Relaxed structures: P63/mcm Zr5Al3C(10-10) on Cmc21 SrBi2Ta2O9(100)

2 cells of Zr5Al3C(10-10) on 3 of SrBi2Ta2O9(100), with [0001] along [010]; the film is strained by −0.2% and −1.5% in the plane and +0.7% along its normal. The learned potential PET-MAD placed the film on the substrate, for up to three pairs of terminations. DFT then relaxed up to 6 Å on each side of the interface, with the rest of the substrate held and the rest of the film rigid, and the same atoms of each slab alone.

The interface (24 Al, 24 Bi, 8 C, 108 O, 12 Sr, 24 Ta and 40 Zr atoms), relaxed in r2SCAN+rVV10:
240
Lattice="0 5.5331 0 -16.554 0 0 0 0 53.76" pbc="T T F"
O -15.161 0.342 7.272
O -9.643 0.342 7.272
O -4.125 0.342 7.272
O -12.399 5.213 7.272
O -6.881 5.213 7.272
O -1.363 5.213 7.272
Bi -11.257 0.95 8.382
Bi -5.739 0.95 8.382
Bi -0.221 0.95 8.382
Bi -14.017 4.596 8.37
Bi -8.499 4.596 8.37
Bi -2.981 4.596 8.37
O -13.682 0.779 9.682
O -8.164 0.779 9.682
O -2.646 0.779 9.682
O -16.439 4.758 9.683
O -10.921 4.758 9.683
O -5.403 4.758 9.683
O -12.26 2.709 11.422
O -6.742 2.709 11.422
O -1.224 2.709 11.422
O -15.021 2.82 11.428
O -9.503 2.82 11.428
O -3.985 2.82 11.428
Ta -13.72 1.353 11.484
Ta -8.202 1.353 11.484
Ta -2.684 1.353 11.484
Ta -16.48 4.178 11.482
Ta -10.962 4.178 11.482
Ta -5.444 4.178 11.482
O -15.109 0.042 11.942
O -9.591 0.042 11.942
O -4.073 0.042 11.942
O -12.349 5.49 11.943
O -6.831 5.49 11.943
O -1.313 5.49 11.943
Sr -16.52 1.392 13.56
Sr -11.002 1.392 13.56
Sr -5.484 1.392 13.56
O -13.663 1.611 13.56
O -8.145 1.611 13.56
O -2.627 1.611 13.56
O -16.422 3.922 13.56
O -10.904 3.922 13.56
O -5.386 3.922 13.56
Sr -13.761 4.141 13.56
Sr -8.243 4.141 13.56
Sr -2.725 4.141 13.56
O -15.144 0.084 15.273
O -9.626 0.084 15.273
O -4.108 0.084 15.273
O -12.385 5.449 15.273
O -6.867 5.449 15.273
O -1.349 5.449 15.273
Ta -13.722 1.373 15.661
Ta -8.204 1.373 15.661
Ta -2.686 1.373 15.661
O -12.19 2.648 15.661
O -6.672 2.648 15.661
O -1.154 2.648 15.661
O -14.949 2.885 15.661
O -9.431 2.885 15.661
O -3.913 2.885 15.661
Ta -16.48 4.16 15.661
Ta -10.963 4.16 15.661
Ta -5.444 4.16 15.661
O -13.643 1.032 17.51
O -8.125 1.032 17.51
O -2.607 1.032 17.51
O -16.402 4.501 17.51
O -10.884 4.501 17.51
O -5.366 4.501 17.51
Bi -11.249 1.216 18.504
Bi -5.731 1.216 18.504
Bi -0.213 1.216 18.504
Bi -14.008 4.317 18.504
Bi -8.49 4.317 18.504
Bi -2.972 4.317 18.504
O -12.499 2.712 19.716
O -6.981 2.712 19.716
O -1.463 2.712 19.716
O -15.258 2.821 19.716
O -9.74 2.821 19.716
O -4.222 2.821 19.716
O -15.258 0.055 19.781
O -9.74 0.055 19.781
O -4.222 0.055 19.781
O -12.499 5.478 19.781
O -6.981 5.478 19.781
O -1.463 5.478 19.781
Bi -14.008 1.55 20.992
Bi -8.49 1.55 20.992
Bi -2.972 1.55 20.992
Bi -11.249 3.983 20.992
Bi -5.731 3.983 20.992
Bi -0.213 3.983 20.992
O -16.402 1.734 21.987
O -10.884 1.734 21.987
O -5.366 1.734 21.987
O -13.643 3.799 21.987
O -8.125 3.799 21.987
O -2.607 3.799 21.987
O -14.949 0.118 23.836
O -9.431 0.118 23.836
O -3.913 0.118 23.836
Ta -16.48 1.393 23.835
Ta -10.963 1.393 23.835
Ta -5.444 1.393 23.835
Ta -13.722 4.14 23.835
Ta -8.204 4.14 23.835
Ta -2.686 4.14 23.835
O -12.19 5.415 23.836
O -6.672 5.415 23.836
O -1.154 5.415 23.836
O -12.385 2.682 24.224
O -6.867 2.682 24.224
O -1.349 2.682 24.224
O -15.144 2.851 24.224
O -9.626 2.851 24.224
O -4.108 2.851 24.224
O -16.422 1.156 25.937
O -10.904 1.156 25.937
O -5.386 1.156 25.937
Sr -13.761 1.375 25.937
Sr -8.243 1.375 25.937
Sr -2.725 1.375 25.937
Sr -16.52 4.158 25.937
Sr -11.002 4.158 25.937
Sr -5.484 4.158 25.937
O -13.663 4.378 25.937
O -8.145 4.378 25.937
O -2.627 4.378 25.937
O -6.825 2.732 27.645
O -1.328 2.708 27.607
O -9.588 2.812 27.61
O -4.074 2.794 27.592
O -12.377 2.739 27.705
O -15.128 2.827 27.741
O -3.99 0.044 27.961
O -15.037 0.069 27.968
O -9.496 0.053 27.957
Ta -16.474 1.433 28.006
Ta -10.972 1.404 28.009
Ta -5.449 1.417 27.991
Ta -8.216 4.161 28.021
Ta -2.692 4.156 28.009
O -1.218 5.437 27.995
O -12.265 5.501 27.967
O -6.75 5.505 28.038
Ta -13.706 4.172 28.109
O -0.098 1.501 29.915
O -10.772 1.631 29.851
O -5.171 1.669 29.896
O -2.696 3.681 29.851
O -8.207 3.757 29.871
O -13.709 4.157 29.971
Bi -3.1 1.732 30.702
Bi -0.09 5.043 30.771
Bi -9.012 2.131 31.012
Bi -13.755 0.397 31.386
Bi -5.83 5.325 31.391
Bi -10.957 4.444 31.619
O -14.5 2.676 32.715
O -5.873 3.157 32.673
Al -4.209 2.739 33.11
Al -12.894 3.285 33.141
O -0.617 3.26 33.185
Al -1.453 4.988 33.182
O -8.493 2.838 33.3
O -3.087 4.198 33.327
Zr -16.004 1.485 33.586
Al -9.416 5.474 33.638
Zr -6.975 1.44 33.793
Zr -15.366 4.218 34.033
Zr -6.985 4.155 34.135
O -12.168 2.053 34.164
Zr -12.052 0.077 34.786
Zr -3.811 0.124 34.816
Zr -10.149 2.757 34.757
Zr -1.998 2.836 34.919
Zr -12.937 2.819 36.248
Al -14.565 0.217 36.291
Al -16.034 2.68 36.334
C -11.147 4.166 36.338
Zr -1.02 0.047 36.367
Al -6.217 0.186 36.371
C -2.873 1.442 36.445
Al -7.771 2.661 36.417
Zr -4.759 2.854 36.448
C -2.915 4.228 36.388
Zr -9.261 5.524 36.401
C -11.079 1.404 36.498
Zr -12.097 0.036 37.981
Zr -3.812 0.083 38.038
Zr -10.197 2.807 38.014
Zr -1.93 2.832 38.048
Zr -15.276 4.206 38.742
Zr -6.999 4.206 38.742
Zr -15.279 1.436 38.833
Zr -7.002 1.436 38.833
Al -9.488 0.016 39.271
Al -1.211 0.016 39.271
Al -12.796 2.853 39.269
Al -4.519 2.853 39.269
Al -13.623 0.018 40.715
Al -5.346 0.018 40.715
Al -8.652 2.856 40.72
Al -0.375 2.856 40.72
Zr -11.138 1.442 41.154
Zr -2.861 1.442 41.154
Zr -11.14 4.204 41.244
Zr -2.864 4.204 41.244
Zr -16.219 0.061 41.967
Zr -7.942 0.061 41.967
Zr -14.335 2.81 41.969
Zr -6.058 2.81 41.969
Zr -13.412 0.037 43.597
Zr -5.135 0.037 43.597
Al -10.352 0.118 43.621
Al -2.075 0.118 43.621
C -15.28 1.437 43.572
C -7.003 1.437 43.572
Al -11.928 2.75 43.62
Al -3.651 2.75 43.62
Zr -8.871 2.835 43.598
Zr -0.594 2.835 43.598
C -15.279 4.204 43.569
C -7.002 4.204 43.569
Zr -16.219 0.062 45.164
Zr -7.942 0.062 45.164
Zr -14.335 2.815 45.161
Zr -6.059 2.815 45.161
Zr -11.143 4.198 45.947
Zr -2.866 4.198 45.947
Zr -11.135 1.439 46.061
Zr -2.858 1.439 46.061
Al -13.65 0.03 46.487
Al -5.373 0.03 46.487
Al -8.63 2.849 46.485
Al -0.353 2.849 46.485

The strained slab of P63/mcm Zr5Al3C(10-10) alone (24 Al, 8 C and 40 Zr atoms), relaxed in r2SCAN+rVV10:
72
Lattice="0 5.5331 0 -16.554 0 0 0 0 26.88" pbc="T T F"
Al -9.516 0.068 6.927
Al -1.238 0.085 6.927
Al -12.803 2.973 6.926
Al -4.526 2.955 6.925
Zr -15.295 1.524 7.279
Zr -7.032 1.527 7.279
Zr -15.3 4.291 7.552
Zr -7.013 4.29 7.552
Zr -12.097 0.152 8.244
Zr -3.821 0.151 8.244
Zr -10.221 2.895 8.245
Zr -1.944 2.895 8.244
Zr -9.297 0.108 9.839
Zr -1.02 0.107 9.839
Al -14.49 0.259 9.812
Al -6.214 0.26 9.811
C -11.16 1.523 9.825
C -2.883 1.523 9.825
Al -16.106 2.789 9.813
Al -7.83 2.791 9.813
Zr -13.022 2.941 9.838
Zr -4.745 2.941 9.838
C -11.16 4.29 9.829
C -2.883 4.29 9.829
Zr -12.09 0.157 11.454
Zr -3.813 0.157 11.454
Zr -10.23 2.89 11.455
Zr -1.953 2.889 11.455
Zr -15.297 4.293 12.189
Zr -7.02 4.293 12.189
Zr -15.299 1.523 12.28
Zr -7.022 1.523 12.28
Al -9.508 0.103 12.718
Al -1.231 0.103 12.718
Al -12.816 2.94 12.716
Al -4.539 2.94 12.716
Al -13.643 0.105 14.162
Al -5.366 0.105 14.162
Al -8.673 2.942 14.167
Al -0.396 2.942 14.167
Zr -11.159 1.529 14.601
Zr -2.882 1.529 14.601
Zr -11.161 4.29 14.691
Zr -2.884 4.29 14.691
Zr -16.239 0.148 15.414
Zr -7.962 0.148 15.414
Zr -14.355 2.896 15.416
Zr -6.078 2.896 15.416
Zr -13.432 0.124 17.044
Zr -5.155 0.124 17.044
C -15.3 1.524 17.019
C -7.023 1.524 17.019
Zr -8.891 2.922 17.045
Zr -0.614 2.922 17.045
C -15.299 4.291 17.016
C -7.022 4.291 17.016
Al -10.372 0.205 17.068
Al -2.095 0.205 17.068
Al -11.948 2.837 17.067
Al -3.671 2.837 17.067
Zr -16.239 0.148 18.611
Zr -7.962 0.148 18.611
Zr -14.356 2.902 18.608
Zr -6.079 2.902 18.608
Zr -11.164 4.285 19.394
Zr -2.886 4.285 19.394
Zr -11.155 1.525 19.508
Zr -2.878 1.525 19.508
Al -13.67 0.117 19.934
Al -5.393 0.117 19.934
Al -8.65 2.936 19.932
Al -0.373 2.936 19.932
